Relaxed point defects in Ta5Si3N (P63/mcm)

Each is one defect in a periodic cell, named by the atoms that it adds and removes. Nearby atoms may have rearranged, and its site needn't be the most stable one. Unless it was free, the lattice is the bulk crystal's, which may come from another functional.

Ge in place of one Si atom (GeN12Si35Ta60), relaxed in r2SCAN:
108
Lattice="0 0 10.7518 11.1561 6.441 0 -11.1561 6.441 0" pbc="T T T"
Ta -3.717 2.147 0.001
Ta 0 4.295 0
Ta 7.439 4.294 0.001
N -3.724 6.441 0
N 3.717 6.441 0
Ta 0 8.587 0
Ta -0.877 1.517 1.344
Si 1.505 2.609 1.344
Si -2.205 3.829 1.344
Si 5.226 3.832 1.344
Ta -4.571 4.907 1.344
Ta 2.843 4.927 1.344
Ta -9.433 6.441 1.344
Ge -6.734 6.441 1.344
Ta -1.971 6.441 1.344
Si 0.704 6.441 1.344
Ta 5.47 6.441 1.344
Si 8.141 6.441 1.344
Ta -4.571 7.975 1.344
Ta 2.843 7.955 1.344
Si 5.226 9.05 1.344
Si -2.205 9.053 1.344
Si 1.505 10.273 1.344
Ta -0.877 11.365 1.344
Ta -3.717 2.147 2.687
Ta 3.713 2.162 2.696
Ta 0 4.295 2.688
Ta 7.439 4.294 2.687
N -3.724 6.441 2.688
N 3.717 6.441 2.688
N 11.153 6.441 2.691
Ta 0 8.587 2.688
Ta 3.713 10.719 2.696
Ta 0.873 1.517 4.035
Si -1.507 2.611 4.031
Si -5.225 3.831 4.028
Si 2.209 3.834 4.036
Ta -2.842 4.926 4.033
Ta 4.593 4.926 4.031
Si -0.704 6.441 4.032
Ta 1.968 6.441 4.034
Si 6.733 6.441 4.032
Ta 9.406 6.441 4.034
Ta -2.842 7.956 4.033
Ta 4.593 7.956 4.031
Si 2.209 9.048 4.036
Si -5.225 9.051 4.028
Si -1.507 10.271 4.031
Ta 0.873 11.365 4.035
Si -8.144 6.441 4.053
Ta -5.462 6.441 4.053
N -0.001 0 5.377
Ta -3.719 2.147 5.375
Ta 3.72 2.151 5.379
Ta -0.001 4.294 5.376
Ta 7.437 4.294 5.375
N -3.715 6.441 5.378
N 3.721 6.441 5.376
Ta -0.001 8.588 5.376
Ta 3.72 10.731 5.379
Ta -0.875 1.515 6.72
Si 1.507 2.611 6.72
Si -2.212 3.83 6.72
Si 5.227 3.833 6.72
Ta -4.594 4.923 6.72
Ta 2.844 4.927 6.72
Ta -9.406 6.441 6.72
Si -6.733 6.441 6.72
Ta -1.968 6.441 6.72
Si 0.704 6.441 6.72
Ta 5.469 6.441 6.72
Si 8.142 6.441 6.72
Ta -4.594 7.959 6.72
Ta 2.844 7.955 6.72
Si 5.227 9.049 6.72
Si -2.212 9.052 6.72
Si 1.507 10.271 6.72
Ta -0.875 11.367 6.72
N -0.001 0 8.063
Ta -3.719 2.147 8.064
Ta 3.72 2.151 8.061
Ta -0.001 4.294 8.063
Ta 7.437 4.294 8.064
N -3.715 6.441 8.061
N 3.721 6.441 8.063
Ta -0.001 8.588 8.063
Ta 3.72 10.731 8.061
Ta 0.873 1.517 9.405
Si -1.507 2.611 9.409
Si -5.225 3.831 9.411
Si 2.209 3.834 9.403
Ta -2.842 4.926 9.406
Ta 4.593 4.926 9.409
Si -8.144 6.441 9.387
Ta -5.462 6.441 9.387
Si -0.704 6.441 9.408
Ta 1.968 6.441 9.406
Si 6.733 6.441 9.408
Ta 9.406 6.441 9.406
Ta -2.842 7.956 9.406
Ta 4.593 7.956 9.409
Si 2.209 9.048 9.403
Si -5.225 9.051 9.411
Si -1.507 10.271 9.409
Ta 0.873 11.365 9.405
Ta 3.713 2.162 10.744
N 11.153 6.441 10.749
Ta 3.713 10.719 10.744

Ge in place of one N atom (GeN11Si36Ta60), relaxed in r2SCAN:
108
Lattice="0 0 10.7518 11.1561 6.441 0 -11.1561 6.441 0" pbc="T T T"
Ge 0 0 0
Ta -3.705 2.139 0
Ta 3.705 2.139 0
Ta -7.451 4.302 0
Ta 0 4.279 0
Ta 7.451 4.302 0
N 3.719 6.441 0.005
Ta 0 8.603 0
Si 1.499 2.597 1.338
Si 5.227 3.828 1.314
Si -2.229 3.86 1.348
Ta -4.594 4.925 1.344
Ta 2.842 4.922 1.344
Si -6.699 6.441 1.348
Ta -1.968 6.441 1.344
Si 0.701 6.441 1.314
Ta 5.472 6.441 1.344
Si 8.157 6.441 1.338
Ta -4.594 7.957 1.344
Ta 2.842 7.96 1.344
Si -2.229 9.022 1.348
Si 5.227 9.054 1.314
Si 1.499 10.285 1.338
Ta -0.931 1.612 1.631
Ta -9.294 6.441 1.631
Ta -0.931 11.27 1.631
Ta -3.727 2.155 2.691
Ta -7.426 4.29 2.691
Ta -0.002 4.306 2.691
N -3.719 6.441 2.687
N 3.719 6.441 2.681
Ta -7.426 8.592 2.691
Ta -0.002 8.576 2.691
Ta -3.727 10.727 2.691
N 0 0 2.824
Si -5.222 3.836 4.032
Si 2.214 3.835 4.017
Ta -2.849 4.935 4.041
Ta 4.593 4.926 4.029
Ta -5.458 6.441 4.041
Si -0.711 6.441 4.032
Ta 1.97 6.441 4.029
Si 6.728 6.441 4.017
Ta -2.849 7.947 4.041
Ta 4.593 7.956 4.029
Si -5.222 9.046 4.032
Si 2.214 9.047 4.017
Ta 0.89 1.541 4.11
Si -1.525 2.641 4.078
Si -8.106 6.441 4.078
Ta 9.376 6.441 4.11
Si -1.525 10.241 4.078
Ta 0.89 11.341 4.11
N 0 0 5.376
Ta -3.741 2.16 5.376
Ta 3.741 2.16 5.376
Ta -7.415 4.281 5.376
Ta 0 4.32 5.376
Ta 7.415 4.281 5.376
N -3.719 6.441 5.386
N 3.719 6.441 5.366
Ta 0 8.562 5.376
Ta -0.89 1.541 6.642
Ta -9.376 6.441 6.642
Ta -0.89 11.341 6.642
Si 1.525 2.641 6.674
Si -2.214 3.835 6.735
Si 5.222 3.836 6.719
Ta -4.593 4.926 6.723
Ta 2.849 4.935 6.711
Si -6.728 6.441 6.735
Ta -1.97 6.441 6.723
Si 0.711 6.441 6.719
Ta 5.458 6.441 6.711
Si 8.106 6.441 6.674
Ta 2.849 7.947 6.711
Ta -4.593 7.956 6.723
Si -2.214 9.047 6.735
Si 5.222 9.046 6.719
Si 1.525 10.241 6.674
N 0 0 7.928
Ta 3.727 2.155 8.061
Ta 0.002 4.306 8.061
Ta 7.426 4.29 8.061
N -3.719 6.441 8.071
N 3.719 6.441 8.065
Ta 0.002 8.576 8.061
Ta 7.426 8.592 8.061
Ta 3.727 10.727 8.061
Ta 0.931 1.612 9.121
Ta 9.294 6.441 9.121
Ta 0.931 11.27 9.121
Si -1.499 2.597 9.414
Si -5.227 3.828 9.438
Si 2.229 3.86 9.404
Ta -2.842 4.922 9.408
Ta 4.594 4.925 9.408
Si -8.157 6.441 9.414
Ta -5.472 6.441 9.408
Si -0.701 6.441 9.438
Ta 1.968 6.441 9.408
Si 6.699 6.441 9.404
Ta -2.842 7.96 9.408
Ta 4.594 7.957 9.408
Si 2.229 9.022 9.404
Si -5.227 9.054 9.438
Si -1.499 10.285 9.414
N -3.719 6.441 10.747

Li in place of one Ta atom (LiN12Si36Ta59), relaxed in r2SCAN:
108
Lattice="0 0 10.7518 11.1561 6.441 0 -11.1561 6.441 0" pbc="T T T"
N 0 -0.001 0
Ta -3.693 2.162 0
Ta 3.693 2.162 0
Li 0 4.294 0
Ta 7.437 4.294 0.009
N -3.72 6.442 0
N 3.72 6.442 0
Ta 0 8.558 0
Si 1.477 2.642 1.297
Si -2.169 3.84 1.297
Si 5.22 3.827 1.35
Ta -4.591 4.926 1.335
Ta -9.408 6.443 1.335
Si -6.732 6.444 1.333
Si 0.692 6.399 1.297
Ta 5.467 6.442 1.347
Si 8.142 6.448 1.35
Ta -4.594 7.955 1.347
Ta 2.843 7.954 1.335
Si -2.206 9.048 1.35
Si 5.228 9.049 1.333
Si 1.504 10.271 1.333
Ta -0.873 11.367 1.347
Ta -0.873 1.522 1.353
Ta 2.837 4.923 1.353
Ta -1.964 6.436 1.353
Ta 0 4.294 2.634
Ta -3.72 2.163 2.686
Ta -7.437 4.294 2.68
Ta 7.437 4.294 2.692
N -11.138 6.443 2.689
N -3.726 6.424 2.689
N 3.708 6.456 2.689
Ta -7.45 8.579 2.686
Ta 0.014 8.581 2.686
Ta 0.881 1.513 4.042
Si -1.502 2.618 4.025
Si -5.227 3.832 4.038
Si 2.203 3.832 4.025
Ta -2.849 4.922 4.042
Ta 4.593 4.927 4.021
Si -8.142 6.439 4.038
Ta -5.469 6.439 4.033
Si -0.701 6.433 4.025
Ta 1.968 6.447 4.042
Si 6.734 6.446 4.03
Ta 9.408 6.441 4.021
Ta -2.845 7.955 4.021
Ta 4.592 7.958 4.033
Si -5.231 9.05 4.03
Si 2.213 9.052 4.038
Si -1.504 10.268 4.03
Ta 0.877 11.367 4.033
Ta -3.717 2.148 5.376
Ta 3.717 2.148 5.376
Ta -7.437 4.294 5.373
Ta 0 4.294 5.376
Ta 7.437 4.294 5.379
N -3.722 6.443 5.376
N 3.722 6.443 5.376
Ta 0 8.586 5.376
N 0 12.878 5.376
Ta -0.881 1.513 6.71
Si 1.502 2.618 6.727
Si -2.203 3.832 6.727
Si 5.227 3.832 6.713
Ta -4.593 4.927 6.731
Ta 2.849 4.922 6.71
Ta -9.408 6.441 6.731
Si -6.734 6.446 6.722
Ta -1.968 6.447 6.71
Si 0.701 6.433 6.727
Ta 5.469 6.439 6.719
Si 8.142 6.439 6.713
Ta -4.592 7.958 6.719
Ta 2.845 7.955 6.731
Si -2.213 9.052 6.713
Si 5.231 9.05 6.722
Si 1.504 10.268 6.722
Ta -0.877 11.367 6.719
Ta 3.72 2.163 8.066
Ta -7.437 4.294 8.059
Ta 0 4.294 8.118
Ta 7.437 4.294 8.072
N 3.726 6.424 8.063
N 11.138 6.443 8.063
N -3.708 6.456 8.063
Ta -0.014 8.581 8.066
Ta 7.45 8.579 8.066
Ta 0.873 1.522 9.398
Si -5.22 3.827 9.402
Ta -2.837 4.923 9.398
Ta 4.591 4.926 9.417
Si -8.142 6.448 9.402
Ta -5.467 6.442 9.405
Ta 1.964 6.436 9.398
Si 6.732 6.444 9.418
Ta 9.408 6.443 9.417
Ta -2.843 7.954 9.417
Ta 4.594 7.955 9.405
Si -5.228 9.049 9.418
Si 2.206 9.048 9.402
Si -1.504 10.271 9.418
Ta 0.873 11.367 9.405
Si -1.477 2.642 9.455
Si 2.169 3.84 9.455
Si -0.692 6.399 9.455
Ta -7.437 4.294 10.743

Li in place of one Si atom (LiN12Si35Ta60), relaxed in r2SCAN:
108
Lattice="0 0 10.7518 11.1561 6.441 0 -11.1561 6.441 0" pbc="T T T"
Ta -3.713 2.145 0
Ta 3.723 2.168 0.007
Ta 0.001 4.294 0
N -3.728 6.441 0.005
Ta 0.001 8.588 0
Ta -3.713 10.737 0
Ta 3.723 10.714 0.007
Ta -0.875 1.516 1.344
Si 1.512 2.605 1.344
Si -2.209 3.832 1.344
Si 5.231 3.84 1.344
Ta -4.579 4.898 1.344
Ta 2.845 4.927 1.344
Ta -9.417 6.441 1.344
Li -6.754 6.441 1.344
Ta -1.975 6.441 1.344
Si 0.702 6.441 1.344
Ta 5.47 6.441 1.344
Si 8.143 6.441 1.344
Ta -4.579 7.984 1.344
Ta 2.845 7.955 1.344
Si -2.209 9.05 1.344
Si 5.231 9.042 1.344
Si 1.512 10.276 1.344
Ta -0.875 11.366 1.344
Ta -3.713 2.145 2.688
Ta 3.723 2.168 2.681
Ta 0.001 4.294 2.688
N -3.728 6.441 2.683
N 3.719 6.441 2.69
N 11.146 6.441 2.692
Ta 0.001 8.588 2.688
Ta -3.713 10.737 2.688
Ta 3.723 10.714 2.681
Si -8.126 6.441 3.909
Ta 0.872 1.517 4.039
Si -1.508 2.613 4.035
Si -5.226 3.834 4.024
Si 2.213 3.828 4.03
Ta -2.84 4.932 4.03
Ta 4.595 4.928 4.035
Ta -5.473 6.441 4.026
Si -0.703 6.441 4.032
Ta 1.967 6.441 4.036
Si 6.733 6.441 4.035
Ta 9.409 6.441 4.04
Ta -2.84 7.95 4.03
Ta 4.595 7.954 4.035
Si -5.226 9.047 4.024
Si 2.213 9.054 4.03
Si -1.508 10.269 4.035
Ta 0.872 11.365 4.039
Ta -7.445 4.305 5.372
Ta 0.002 4.294 5.376
Ta 7.431 4.292 5.375
N -11.146 6.441 5.379
N -3.715 6.441 5.375
N 3.718 6.441 5.378
Ta -7.445 8.577 5.372
Ta 0.002 8.588 5.376
Ta 7.431 8.59 5.375
Ta -0.88 1.515 6.72
Si 1.504 2.607 6.72
Si -2.211 3.83 6.72
Si 5.219 3.823 6.72
Ta -4.591 4.929 6.72
Ta 2.843 4.922 6.72
Ta -9.408 6.441 6.72
Si -6.735 6.441 6.72
Ta -1.97 6.441 6.72
Si 0.703 6.441 6.72
Ta 5.467 6.441 6.72
Si 8.138 6.441 6.72
Ta -4.591 7.953 6.72
Ta 2.843 7.96 6.72
Si -2.211 9.051 6.72
Si 5.219 9.059 6.72
Si 1.504 10.275 6.72
Ta -0.88 11.367 6.72
Ta -7.445 4.305 8.068
Ta 0.002 4.294 8.064
Ta 7.431 4.292 8.065
N -11.146 6.441 8.061
N -3.715 6.441 8.065
N 3.718 6.441 8.062
Ta -7.445 8.577 8.068
Ta 0.002 8.588 8.064
Ta 7.431 8.59 8.065
Ta 0.872 1.517 9.4
Si -1.508 2.613 9.405
Si -5.226 3.834 9.416
Si 2.213 3.828 9.41
Ta -2.84 4.932 9.41
Ta 4.595 4.928 9.405
Ta -5.473 6.441 9.413
Si -0.703 6.441 9.408
Ta 1.967 6.441 9.404
Si 6.733 6.441 9.405
Ta 9.409 6.441 9.4
Ta -2.84 7.95 9.41
Ta 4.595 7.954 9.405
Si -5.226 9.047 9.416
Si 2.213 9.054 9.41
Si -1.508 10.269 9.405
Ta 0.872 11.365 9.4
Si -8.126 6.441 9.531
N 3.719 6.441 10.75
N 11.146 6.441 10.747

Li in place of one N atom (LiN11Si36Ta60), relaxed in r2SCAN:
108
Lattice="0 0 10.7518 11.1561 6.441 0 -11.1561 6.441 0" pbc="T T T"
Li 0 0 0
Ta -3.753 2.167 0
Ta 3.753 2.167 0
Ta -7.404 4.274 0
Ta 0 4.333 0
Ta 7.404 4.274 0
N 3.719 6.441 0.012
Ta 0 8.549 0
Si 1.493 2.586 1.23
Si 8.17 6.441 1.23
Si 1.493 10.296 1.23
Si -2.23 3.863 1.332
Ta -4.592 4.928 1.344
Si -6.696 6.441 1.332
Ta -1.971 6.441 1.344
Ta -4.592 7.954 1.344
Si -2.23 9.019 1.332
Si 5.222 3.837 1.375
Ta 2.842 4.923 1.358
Si 0.711 6.441 1.375
Ta 5.471 6.441 1.358
Ta 2.842 7.959 1.358
Si 5.222 9.045 1.375
Ta -0.942 1.631 1.466
Ta -9.273 6.441 1.466
Ta -0.942 11.251 1.466
N 0 0 2.658
Ta 3.707 2.152 2.681
Ta 0.01 4.286 2.681
Ta 7.439 4.307 2.681
N -3.719 6.441 2.687
N 3.719 6.441 2.698
Ta 0.01 8.596 2.681
Ta 7.439 8.575 2.681
Ta 3.707 10.73 2.681
Ta 0.872 1.51 4.025
Si -1.512 2.618 4.043
Si -5.226 3.831 4.026
Si 2.209 3.827 4.021
Ta -2.844 4.926 4.036
Ta 4.595 4.923 4.042
Si -8.133 6.441 4.043
Ta -5.468 6.441 4.036
Si -0.704 6.441 4.026
Ta 1.966 6.441 4.042
Si 6.737 6.441 4.021
Ta 9.412 6.441 4.025
Ta -2.844 7.956 4.036
Ta 4.595 7.959 4.042
Si -5.226 9.051 4.026
Si 2.209 9.055 4.021
Si -1.512 10.264 4.043
Ta 0.872 11.372 4.025
N 0 0 5.376
Ta -3.723 2.149 5.376
Ta 3.723 2.149 5.376
Ta -7.433 4.292 5.376
Ta 0 4.299 5.376
Ta 7.433 4.292 5.376
N -3.719 6.441 5.376
N 3.719 6.441 5.376
Ta 0 8.583 5.376
Ta -0.872 1.51 6.727
Si 1.512 2.618 6.709
Si -2.209 3.827 6.731
Si 5.226 3.831 6.726
Ta -4.595 4.923 6.71
Ta 2.844 4.926 6.716
Ta -9.412 6.441 6.727
Si -6.737 6.441 6.731
Ta -1.966 6.441 6.71
Si 0.704 6.441 6.726
Ta 5.468 6.441 6.716
Si 8.133 6.441 6.709
Ta -4.595 7.959 6.71
Ta 2.844 7.956 6.716
Si -2.209 9.055 6.731
Si 5.226 9.051 6.726
Si 1.512 10.264 6.709
Ta -0.872 11.372 6.727
N 0 0 8.094
Ta -3.707 2.152 8.071
Ta -7.439 4.307 8.071
Ta -0.01 4.286 8.071
N -3.719 6.441 8.054
N 3.719 6.441 8.065
Ta -7.439 8.575 8.071
Ta -0.01 8.596 8.071
Ta -3.707 10.73 8.071
Ta 0.942 1.631 9.286
Ta 9.273 6.441 9.286
Ta 0.942 11.251 9.286
Si -5.222 3.837 9.377
Si 2.23 3.863 9.419
Ta -2.842 4.923 9.394
Ta 4.592 4.928 9.408
Ta -5.471 6.441 9.394
Si -0.711 6.441 9.377
Ta 1.971 6.441 9.408
Si 6.696 6.441 9.419
Ta -2.842 7.959 9.394
Ta 4.592 7.954 9.408
Si -5.222 9.045 9.377
Si 2.23 9.019 9.419
Si -1.493 2.586 9.522
Si -8.17 6.441 9.522
Si -1.493 10.296 9.522
N -3.719 6.441 10.739

Zr in place of one Ta atom (N12Si36Ta59Zr), relaxed in r2SCAN:
108
Lattice="0 0 10.7518 11.1561 6.441 0 -11.1561 6.441 0" pbc="T T T"
Ta -3.719 2.147 0
Ta 3.727 2.155 0
Ta 7.437 4.294 0
Ta 3.727 10.727 0
Ta -0.892 1.517 1.344
Si 1.508 2.643 1.344
Si -2.211 3.832 1.344
Si 5.229 3.833 1.344
Ta -4.581 4.924 1.344
Ta 2.847 4.934 1.344
Zr -9.395 6.441 1.344
Si -6.696 6.441 1.344
Ta -1.964 6.441 1.344
Si 0.707 6.441 1.344
Ta 5.469 6.441 1.344
Si 8.133 6.441 1.344
Ta 2.847 7.948 1.344
Ta -4.581 7.958 1.344
Si 5.229 9.049 1.344
Si -2.211 9.05 1.344
Si 1.508 10.239 1.344
Ta -0.892 11.365 1.344
Ta -3.719 2.147 2.688
Ta 3.727 2.155 2.688
Ta -0.006 4.302 2.69
Ta 7.437 4.294 2.688
N -3.711 6.441 2.69
N 3.722 6.441 2.691
N 11.105 6.441 2.71
Ta -0.006 8.58 2.69
Ta 3.727 10.727 2.688
Ta 0.865 1.523 4.041
Si -1.511 2.614 4.031
Si -5.222 3.831 4.035
Si 2.211 3.831 4.026
Ta -2.843 4.927 4.037
Ta 4.595 4.926 4.032
Si -8.139 6.441 4.042
Ta -5.463 6.441 4.035
Si -0.705 6.441 4.038
Ta 1.968 6.441 4.034
Si 6.731 6.441 4.032
Ta 9.403 6.441 4.04
Ta -2.843 7.955 4.037
Ta 4.595 7.956 4.032
Si -5.222 9.051 4.035
Si 2.211 9.051 4.026
Si -1.511 10.268 4.031
Ta 0.865 11.359 4.041
N 0.001 0 5.379
Ta -3.719 2.148 5.376
Ta 3.721 2.149 5.377
Ta -7.435 4.292 5.377
Ta 0.001 4.295 5.377
Ta 7.437 4.293 5.376
N -3.72 6.441 5.378
N 3.72 6.441 5.376
Ta 0.001 8.587 5.377
Ta -0.874 1.514 6.72
Si 1.509 2.612 6.72
Si -2.21 3.829 6.72
Si 5.226 3.832 6.72
Ta -4.593 4.924 6.72
Ta 2.845 4.927 6.72
Ta -9.402 6.441 6.72
Si -6.731 6.441 6.72
Ta -1.967 6.441 6.72
Si 0.707 6.441 6.72
Ta 5.469 6.441 6.72
Si 8.141 6.441 6.72
Ta -4.593 7.957 6.72
Ta 2.845 7.955 6.72
Si 5.226 9.05 6.72
Si -2.21 9.053 6.72
Si 1.509 10.27 6.72
Ta -0.874 11.368 6.72
N 0.001 0 8.061
Ta -3.719 2.148 8.064
Ta 3.721 2.149 8.063
Ta -7.435 4.292 8.063
Ta 0.001 4.295 8.062
Ta 7.437 4.293 8.064
N -3.72 6.441 8.062
N 3.72 6.441 8.064
Ta 0.001 8.587 8.062
Ta 0.865 1.523 9.399
Si -1.511 2.614 9.409
Si -5.222 3.831 9.405
Si 2.211 3.831 9.414
Ta -2.843 4.927 9.403
Ta 4.595 4.926 9.408
Si -8.139 6.441 9.397
Ta -5.463 6.441 9.405
Si -0.705 6.441 9.401
Ta 1.968 6.441 9.406
Si 6.731 6.441 9.408
Ta 9.403 6.441 9.4
Ta -2.843 7.955 9.403
Ta 4.595 7.956 9.408
Si -5.222 9.051 9.405
Si 2.211 9.051 9.414
Si -1.511 10.268 9.409
Ta 0.865 11.359 9.399
Ta -0.006 4.302 10.75
N -3.711 6.441 10.75
N 3.722 6.441 10.749
N 11.105 6.441 10.73
Ta -0.006 8.58 10.75

Zr in place of one Si atom (N12Si35Ta60Zr), relaxed in r2SCAN:
108
Lattice="0 0 10.7518 11.1561 6.441 0 -11.1561 6.441 0" pbc="T T T"
Ta -0.904 1.519 1.344
Si 1.484 2.614 1.344
Si -2.19 3.824 1.344
Si 5.236 3.839 1.344
Ta -4.466 4.911 1.344
Ta 2.844 4.95 1.344
Ta -9.495 6.441 1.344
Zr -6.75 6.441 1.344
Ta -1.913 6.441 1.344
Si 0.725 6.441 1.344
Ta 5.476 6.441 1.344
Si 8.129 6.441 1.344
Ta 2.844 7.932 1.344
Ta -4.466 7.971 1.344
Si 5.236 9.043 1.344
Si -2.19 9.058 1.344
Si 1.484 10.268 1.344
Ta -0.904 11.363 1.344
Ta -3.712 2.146 2.692
Ta 3.671 2.249 2.718
Ta 0.003 4.302 2.692
N -3.64 6.441 2.696
N 3.718 6.441 2.701
N 11.104 6.441 2.703
Ta 0.003 8.58 2.692
Ta 3.671 10.633 2.718
Ta -3.712 10.736 2.692
Si -8.128 6.441 3.862
Ta 0.866 1.519 4.049
Si -1.509 2.611 4.035
Si -5.23 3.833 4.036
Ta -2.831 4.929 4.046
Si -0.694 6.441 4.04
Si 6.732 6.441 4.028
Ta -2.831 7.953 4.046
Si -5.23 9.049 4.036
Si -1.509 10.27 4.035
Ta 0.866 11.363 4.049
Si 2.198 3.846 4.08
Ta 4.594 4.939 4.05
Ta -5.463 6.441 4.094
Ta 1.961 6.441 4.053
Ta 9.402 6.441 4.051
Ta 4.594 7.943 4.05
Si 2.198 9.036 4.08
Ta -7.447 4.31 5.384
Ta -0.009 4.293 5.382
Ta 7.43 4.297 5.375
N -11.146 6.441 5.384
N -3.698 6.441 5.382
N 3.72 6.441 5.384
Ta -7.447 8.572 5.384
Ta -0.009 8.589 5.382
Ta 7.43 8.585 5.375
Ta -0.883 1.516 6.72
Si 1.5 2.609 6.72
Si -2.213 3.824 6.72
Si 5.223 3.822 6.72
Ta -4.587 4.92 6.72
Ta 2.844 4.915 6.72
Ta -9.415 6.441 6.72
Si -6.73 6.441 6.72
Ta -1.962 6.441 6.72
Si 0.7 6.441 6.72
Ta 5.479 6.441 6.72
Si 8.136 6.441 6.72
Ta -4.587 7.962 6.72
Ta 2.844 7.967 6.72
Si -2.213 9.058 6.72
Si 5.223 9.06 6.72
Si 1.5 10.273 6.72
Ta -0.883 11.366 6.72
Ta -7.447 4.31 8.055
Ta -0.009 4.293 8.058
Ta 7.43 4.297 8.065
N -11.146 6.441 8.056
N -3.698 6.441 8.058
N 3.72 6.441 8.055
Ta -7.447 8.572 8.055
Ta -0.009 8.589 8.058
Ta 7.43 8.585 8.065
Ta -5.463 6.441 9.346
Ta 0.866 1.519 9.391
Si -1.509 2.611 9.405
Si -5.23 3.833 9.404
Si 2.198 3.846 9.36
Ta -2.831 4.929 9.393
Ta 4.594 4.939 9.39
Si -0.694 6.441 9.399
Ta 1.961 6.441 9.387
Si 6.732 6.441 9.412
Ta 9.402 6.441 9.389
Ta 4.594 7.943 9.39
Ta -2.831 7.953 9.393
Si -5.23 9.049 9.404
Si 2.198 9.036 9.36
Si -1.509 10.27 9.405
Ta 0.866 11.363 9.391
Si -8.128 6.441 9.577
Ta -3.712 2.146 10.748
Ta 3.671 2.249 10.722
Ta 0.003 4.302 10.748
N -3.64 6.441 10.743
N 3.718 6.441 10.739
N 11.104 6.441 10.737
Ta 0.003 8.58 10.748
Ta 3.671 10.633 10.722
Ta -3.712 10.736 10.748

Zr in place of one N atom (N11Si36Ta60Zr), relaxed in r2SCAN:
108
Lattice="0 0 10.7518 11.1561 6.441 0 -11.1561 6.441 0" pbc="T T T"
Zr 0 0 0
Ta -3.735 2.156 0
Ta 3.735 2.156 0
Ta -7.421 4.285 0
Ta 0 4.313 0
Ta 7.421 4.285 0
N 3.719 6.441 0.013
Ta 0 8.569 0
Si 1.467 2.542 1.245
Si 8.221 6.441 1.245
Si 1.467 10.34 1.245
Si 5.228 3.826 1.35
Si -2.243 3.884 1.316
Ta -4.592 4.928 1.344
Ta 2.836 4.912 1.349
Si -6.671 6.441 1.316
Ta -1.971 6.441 1.344
Si 0.7 6.441 1.35
Ta 5.484 6.441 1.349
Ta -4.592 7.954 1.344
Ta 2.836 7.97 1.349
Si -2.243 8.998 1.316
Si 5.228 9.056 1.35
Ta -0.983 1.703 1.755
Ta -9.189 6.441 1.755
Ta -0.983 11.179 1.755
Ta 3.709 2.146 2.682
Ta 0.004 4.285 2.682
Ta 7.443 4.302 2.682
N -3.719 6.441 2.685
N 3.719 6.441 2.682
Ta 0.004 8.597 2.682
Ta 7.443 8.58 2.682
Ta 3.709 10.736 2.682
N 0 0 2.75
Si -5.222 3.838 3.997
Si 2.214 3.835 4.013
Ta -2.852 4.94 4.047
Ta 4.594 4.924 4.028
Ta -5.452 6.441 4.047
Si -0.713 6.441 3.997
Ta 1.968 6.441 4.028
Si 6.728 6.441 4.013
Ta -2.852 7.942 4.047
Ta 4.594 7.958 4.028
Si -5.222 9.044 3.997
Si 2.214 9.047 4.013
Ta 0.888 1.539 4.105
Si -1.534 2.657 4.147
Si -8.088 6.441 4.147
Ta 9.379 6.441 4.105
Si -1.534 10.225 4.147
Ta 0.888 11.343 4.105
N 0 0 5.376
Ta -3.762 2.172 5.376
Ta 3.762 2.172 5.376
Ta -7.394 4.269 5.376
Ta 0 4.345 5.376
Ta 7.394 4.269 5.376
N -3.719 6.441 5.386
N 3.719 6.441 5.365
Ta 0 8.537 5.376
Ta -0.888 1.539 6.646
Si 1.534 2.657 6.604
Ta -9.379 6.441 6.646
Si 8.088 6.441 6.604
Si 1.534 10.225 6.604
Ta -0.888 11.343 6.646
Si -2.214 3.835 6.739
Ta -4.594 4.924 6.724
Ta 2.852 4.94 6.705
Si -6.728 6.441 6.739
Ta -1.968 6.441 6.724
Ta 5.452 6.441 6.705
Ta 2.852 7.942 6.705
Ta -4.594 7.958 6.724
Si -2.214 9.047 6.739
Si 5.222 3.838 6.755
Si 0.713 6.441 6.755
Si 5.222 9.044 6.755
N 0 0 8.002
Ta -3.709 2.146 8.07
Ta -7.443 4.302 8.07
Ta -0.004 4.285 8.07
N -3.719 6.441 8.07
N 3.719 6.441 8.066
Ta -7.443 8.58 8.07
Ta -0.004 8.597 8.07
Ta -3.709 10.736 8.07
Ta 0.983 1.703 8.997
Ta 9.189 6.441 8.997
Ta 0.983 11.179 8.997
Si -5.228 3.826 9.402
Si 2.243 3.884 9.435
Ta -2.836 4.912 9.403
Ta 4.592 4.928 9.408
Ta -5.484 6.441 9.403
Si -0.7 6.441 9.402
Ta 1.971 6.441 9.408
Si 6.671 6.441 9.435
Ta -2.836 7.97 9.403
Ta 4.592 7.954 9.408
Si 2.243 8.998 9.435
Si -5.228 9.056 9.402
Si -1.467 2.542 9.507
Si -8.221 6.441 9.507
Si -1.467 10.34 9.507
N -3.719 6.441 10.739
